Relaxed structures: Pnma LaGaO3(001) on Pm-3m SrTiO3(110)

1 cell of LaGaO3(001) on 2 of SrTiO3(110), with [100] along [1-10]; the film is strained by +0.5% and +0.4% in the plane and −0.3% along its normal. The learned potential PET-MAD placed the film on the substrate, for up to three pairs of terminations. DFT then relaxed up to 6 Å on each side of the interface, with the rest of the substrate held and the rest of the film rigid, and the same atoms of each slab alone.

The interface (14 Ga, 14 La, 84 O, 14 Sr and 14 Ti atoms), relaxed in r2SCAN+rVV10:
140
Lattice="0 5.5182 0 -7.804 0 0 0 0 51.2" pbc="T T F"
O -5.85 4.438 6.716
O -1.948 4.438 6.716
O -7.802 2.602 7.622
O -3.9 2.602 7.622
Ti -5.852 3.034 7.745
Ti -1.95 3.034 7.745
Sr -7.802 0.075 7.798
Sr -3.901 0.075 7.798
O -5.852 1.203 9.035
O -1.95 1.203 9.035
O -5.854 3.964 9.295
O -1.952 3.964 9.295
Ti -5.851 0.065 10.522
Ti -1.949 0.065 10.522
O -3.902 5.502 10.53
O 0 5.502 10.53
Sr -7.803 2.793 10.568
Sr -3.901 2.793 10.568
O -5.853 1.38 11.915
O -1.951 1.38 11.915
O -5.853 4.139 11.915
O -1.951 4.139 11.915
Sr -3.902 0 13.294
Sr 0 0 13.294
Ti -5.853 2.759 13.294
O -3.902 2.759 13.294
Ti -1.951 2.759 13.294
O 0 2.759 13.294
O -5.853 1.38 14.674
O -1.951 1.38 14.674
O -5.853 4.139 14.674
O -1.951 4.139 14.674
Ti -5.853 0 16.053
O -3.902 0 16.053
Ti -1.951 0 16.053
O 0 0 16.053
Sr -3.902 2.759 16.053
Sr 0 2.759 16.053
O -5.853 1.38 17.433
O -1.951 1.38 17.433
O -5.853 4.139 17.433
O -1.951 4.139 17.433
Sr -3.902 0 18.813
Sr 0 0 18.813
Ti -5.853 2.759 18.813
O -3.902 2.759 18.813
Ti -1.951 2.759 18.813
O 0 2.759 18.813
O -5.812 1.394 20.209
O -1.988 1.396 20.212
O -5.82 4.153 20.172
O -1.98 4.155 20.17
O -7.801 0.016 21.457
Sr -0.005 2.745 21.548
Sr -3.909 2.768 21.535
Ti -5.884 5.514 21.574
Ti -1.95 5.514 21.576
O -3.897 5.501 21.667
O -5.984 4.091 22.904
O -1.814 4.087 22.9
O -5.951 1.331 22.993
O -1.849 1.326 22.998
O -3.9 2.764 24.113
Sr -3.907 0.046 24.318
Ti -5.837 2.773 24.329
Ti -1.979 2.775 24.327
Sr -0.005 5.494 24.302
O -7.802 2.732 24.563
O -5.668 4.176 25.633
O -2.136 4.183 25.626
O -5.634 1.499 25.793
O -2.168 1.506 25.801
O 0 0.089 26.795
La -0.001 2.657 27.096
La -3.904 2.849 27.063
Ga -5.867 5.513 27.06
Ga -1.938 5.512 27.06
O -3.902 5.455 27.387
O -6.129 4.01 28.322
O -1.677 4 28.312
O -6.088 1.266 28.557
O -1.72 1.256 28.569
O -3.902 2.736 29.451
La -0.001 5.419 29.747
La -3.904 0.125 29.829
Ga -5.852 2.769 29.815
Ga -1.953 2.77 29.817
O 0 2.792 30.159
O -5.575 4.283 31.048
O -2.231 4.299 31.033
O -5.564 1.519 31.305
O -2.237 1.536 31.321
O -0.004 0.066 32.169
Ga -5.854 0.009 32.544
Ga -1.951 0.01 32.544
La -3.905 2.895 32.512
La -7.802 2.64 32.578
O -3.9 5.477 32.918
O -6.128 4.024 33.788
O -1.664 3.99 33.763
O -6.128 1.265 34.048
O -1.664 1.231 34.072
O -3.9 2.722 34.916
La -3.905 0.136 35.324
Ga -5.853 2.768 35.292
Ga -1.951 2.768 35.292
La -7.801 5.4 35.258
O -0.003 2.822 35.666
O -5.577 4.274 36.534
O -2.236 4.308 36.51
O -5.578 1.513 36.795
O -2.238 1.548 36.82
O -0.004 0.066 37.663
Ga -5.854 0.009 38.039
Ga -1.951 0.01 38.039
La -3.905 2.895 38.006
La -7.802 2.64 38.072
O -3.9 5.477 38.413
O -6.128 4.024 39.283
O -1.664 3.99 39.258
O -6.159 1.268 39.547
O -1.641 1.246 39.564
O -3.899 2.639 40.456
La -3.906 0.16 40.81
Ga -5.865 2.761 40.794
Ga -1.935 2.758 40.791
La -7.8 5.445 40.815
O -7.802 2.904 41.177
O -5.556 4.32 41.9
O -2.235 4.332 41.883
O -5.714 1.488 42.348
O -2.086 1.496 42.362
O -7.8 0.127 43.428
Ga -5.785 5.326 43.497
Ga -2.017 5.33 43.487
La -7.802 2.719 43.588
La -3.903 2.787 43.569
O -3.904 0.272 43.87
O -5.894 3.719 44.496
O -1.911 3.726 44.486

The strained slab of Pnma LaGaO3(001) alone (14 Ga, 14 La and 42 O atoms), relaxed in r2SCAN+rVV10:
70
Lattice="0 5.5182 0 -7.804 0 0 0 0 32" pbc="T T F"
O -5.816 1.813 6.809
O -1.987 1.807 6.813
O -7.802 5.287 7.455
La -7.803 2.758 7.718
La -3.901 2.82 7.695
Ga -5.916 0.211 7.806
Ga -1.888 0.208 7.81
O -3.905 5.446 7.873
O -5.967 4.048 8.916
O -1.839 4.044 8.905
O -6.137 1.215 9.407
O -1.676 1.209 9.416
O -3.903 2.637 10.126
La -3.908 0.094 10.46
Ga -5.838 2.781 10.501
Ga -1.969 2.782 10.504
La -0.001 5.385 10.491
O -0.002 2.915 10.807
O -5.554 4.303 11.712
O -2.256 4.317 11.699
O -5.599 1.561 12.046
O -2.201 1.578 12.064
O -0.004 0.067 12.868
Ga -5.854 0.01 13.244
Ga -1.952 0.011 13.244
La -3.906 2.896 13.211
La -7.803 2.642 13.277
O -3.9 5.478 13.617
O -6.129 4.025 14.488
O -1.665 3.991 14.463
O -6.128 1.266 14.747
O -1.665 1.232 14.771
O -3.901 2.723 15.616
La -3.906 0.137 16.023
Ga -5.854 2.77 15.992
Ga -1.952 2.77 15.992
La -7.801 5.401 15.958
O -0.004 2.824 16.366
O -5.578 4.275 17.233
O -2.237 4.309 17.21
O -5.578 1.514 17.495
O -2.239 1.549 17.52
O -0.004 0.067 18.363
Ga -5.854 0.01 18.738
Ga -1.952 0.011 18.739
La -3.906 2.896 18.706
La -7.803 2.642 18.772
O -3.9 5.478 19.112
O -6.129 4.025 19.982
O -1.665 3.991 19.957
O -6.16 1.27 20.246
O -1.641 1.247 20.264
O -3.9 2.64 21.155
La -3.907 0.161 21.51
Ga -5.865 2.763 21.494
Ga -1.935 2.76 21.491
La -7.801 5.446 21.514
O -7.803 2.905 21.876
O -5.556 4.322 22.599
O -2.236 4.333 22.582
O -5.715 1.49 23.047
O -2.086 1.497 23.061
O -7.8 0.128 24.128
Ga -5.786 5.327 24.196
Ga -2.018 5.331 24.187
La -7.803 2.72 24.288
La -3.903 2.789 24.268
O -3.905 0.273 24.569
O -5.894 3.72 25.195
O -1.911 3.727 25.186

The interface (14 Ga, 14 La, 84 O, 14 Sr and 14 Ti atoms), relaxed in r2SCAN+rVV10:
140
Lattice="0 5.5182 0 -7.804 0 0 0 0 51.2" pbc="T T F"
O -5.85 4.438 6.644
O -1.948 4.438 6.644
O -7.802 2.602 7.55
O -3.9 2.602 7.55
Sr -7.802 0.075 7.726
Sr -3.901 0.075 7.726
Ti -5.852 3.034 7.673
Ti -1.95 3.034 7.673
O -5.852 1.203 8.963
O -1.95 1.203 8.963
O -5.854 3.964 9.223
O -1.952 3.964 9.223
Ti -5.851 0.065 10.45
Ti -1.949 0.065 10.45
Sr -7.803 2.793 10.496
Sr -3.901 2.793 10.496
O -3.902 5.502 10.458
O 0 5.502 10.458
O -5.853 1.38 11.843
O -1.951 1.38 11.843
O -5.853 4.139 11.843
O -1.951 4.139 11.843
Sr -3.902 0 13.222
Sr 0 0 13.222
Ti -5.853 2.759 13.222
O -3.902 2.759 13.222
Ti -1.951 2.759 13.222
O 0 2.759 13.222
O -5.853 1.38 14.602
O -1.951 1.38 14.602
O -5.853 4.139 14.602
O -1.951 4.139 14.602
Ti -5.853 0 15.981
O -3.902 0 15.981
Ti -1.951 0 15.981
O 0 0 15.981
Sr -3.902 2.759 15.981
Sr 0 2.759 15.981
O -5.853 1.38 17.361
O -1.951 1.38 17.361
O -5.853 4.139 17.361
O -1.951 4.139 17.361
Sr -3.902 0 18.74
Sr 0 0 18.74
Ti -5.853 2.759 18.74
O -3.902 2.759 18.74
Ti -1.951 2.759 18.74
O 0 2.759 18.74
O -5.884 1.363 20.099
O -1.915 1.362 20.098
O -5.889 4.121 20.14
O -1.911 4.12 20.139
O -3.899 5.507 21.382
Ti -5.85 0.006 21.504
Ti -1.981 0.006 21.503
Sr -3.909 2.776 21.478
Sr -0.007 2.754 21.462
O -7.799 0.012 21.598
O -5.719 1.428 22.832
O -2.079 1.428 22.832
O -5.743 4.189 22.924
O -2.055 4.187 22.922
O -7.802 2.763 24.039
Sr -3.907 0.029 24.233
Sr -0.003 5.477 24.245
Ti -5.882 2.747 24.256
Ti -1.936 2.749 24.258
O -3.9 2.781 24.494
O -6.044 1.341 25.557
O -1.758 1.345 25.561
O -6.066 4.018 25.726
O -1.735 4.021 25.722
O -3.902 5.436 26.721
Ga -5.84 0.012 26.99
Ga -1.964 0.011 26.989
La -0.001 2.678 26.991
La -3.902 2.87 27.026
O 0.001 0.059 27.319
O -5.577 1.521 28.244
O -2.226 1.515 28.249
O -5.617 4.265 28.496
O -2.189 4.259 28.488
O -0.001 2.788 29.378
La -3.902 0.108 29.678
Ga -5.855 2.754 29.747
Ga -1.95 2.756 29.745
La -0.001 5.399 29.759
O -3.903 2.728 30.091
O -6.133 1.226 30.963
O -1.672 1.239 30.976
O -1.661 4.003 31.236
O -6.139 3.988 31.251
O -3.905 5.459 32.099
La -0.003 2.629 32.442
La -3.899 2.884 32.508
Ga -5.853 5.514 32.475
Ga -1.951 5.516 32.475
O -7.801 0.047 32.848
O -5.565 1.534 33.693
O -2.226 1.5 33.718
O -5.565 4.293 34.002
O -2.225 4.259 33.978
O -7.801 2.803 34.847
La -3.898 0.124 35.189
Ga -5.853 2.756 35.222
Ga -1.95 2.756 35.222
La -0.002 5.388 35.254
O -3.904 2.702 35.596
O -6.138 1.216 36.441
O -1.674 1.25 36.464
O -1.675 4.011 36.726
O -6.139 3.976 36.751
O -3.905 5.459 37.594
La -0.003 2.629 37.937
La -3.899 2.884 38.003
Ga -5.853 5.514 37.97
Ga -1.951 5.516 37.969
O -7.801 0.047 38.343
O -5.565 1.534 39.188
O -2.226 1.5 39.213
O -2.266 4.219 39.381
O -5.562 4.332 39.574
O -7.747 2.87 40.375
Ga -5.846 2.726 40.672
Ga -1.963 2.791 40.709
La -0.054 5.486 40.743
La -3.827 0.08 40.79
O -3.962 2.746 41.108
O -6.074 1.163 41.865
O -1.726 4.255 41.912
O -1.7 1.449 42.01
O -6.067 3.981 42.72
O -3.778 0.109 43.357
Ga -6.066 0.142 43.515
La -4.059 2.617 43.537
La -0.149 2.575 43.57
Ga -1.991 5.094 43.569
O -0.243 0.132 43.874
O -2.11 3.462 44.519
O -5.889 1.629 44.57

The strained slab of Pnma LaGaO3(001) alone (14 Ga, 14 La and 42 O atoms), relaxed in r2SCAN+rVV10:
70
Lattice="0 5.5182 0 -7.804 0 0 0 0 32" pbc="T T F"
O -1.859 1.959 6.725
O -5.873 3.842 6.701
O -3.764 5.423 7.432
La -3.838 2.883 7.628
Ga -1.952 0.334 7.699
La -7.745 2.852 7.707
Ga -5.743 5.358 7.75
O -0.082 5.451 7.855
O -5.69 1.536 8.606
O -2.139 4.007 9.023
O -2.116 1.193 9.354
O -5.664 4.362 9.396
O -7.758 2.782 10.14
La -0.066 5.45 10.432
La -3.864 0.017 10.471
Ga -1.94 2.732 10.473
Ga -5.861 2.765 10.517
O -3.939 2.67 10.781
O -6.117 1.154 11.618
O -1.637 1.371 11.872
O -1.718 4.117 11.861
O -6.096 3.919 12.087
O -3.906 5.46 12.854
La -0.003 2.631 13.197
Ga -5.853 5.516 13.23
Ga -1.952 5.517 13.23
La -3.9 2.886 13.263
O -7.802 0.049 13.603
O -5.566 1.536 14.448
O -2.227 1.502 14.473
O -2.226 4.261 14.733
O -5.566 4.295 14.757
O -7.802 2.804 15.602
La -3.899 0.126 15.944
Ga -5.854 2.758 15.977
Ga -1.951 2.758 15.977
La -0.003 5.39 16.009
O -3.905 2.704 16.352
O -6.138 1.218 17.195
O -1.675 1.252 17.219
O -6.14 3.978 17.506
O -1.676 4.013 17.481
O -3.906 5.46 18.349
La -0.003 2.631 18.692
Ga -5.853 5.516 18.725
Ga -1.952 5.517 18.724
La -3.9 2.886 18.758
O -7.802 0.049 19.098
O -5.566 1.536 19.943
O -2.227 1.502 19.968
O -2.267 4.221 20.136
O -5.563 4.334 20.329
O -7.748 2.872 21.13
Ga -5.847 2.727 21.427
La -3.828 0.081 21.545
Ga -1.964 2.793 21.465
La -0.055 5.488 21.498
O -3.963 2.748 21.863
O -6.074 1.165 22.62
O -1.727 4.257 22.667
O -1.7 1.451 22.765
O -6.068 3.983 23.475
O -3.779 0.111 24.112
Ga -6.067 0.144 24.27
La -4.06 2.619 24.292
La -0.15 2.577 24.325
Ga -1.992 5.096 24.324
O -0.244 0.133 24.629
O -5.89 1.631 25.325
O -2.111 3.464 25.274
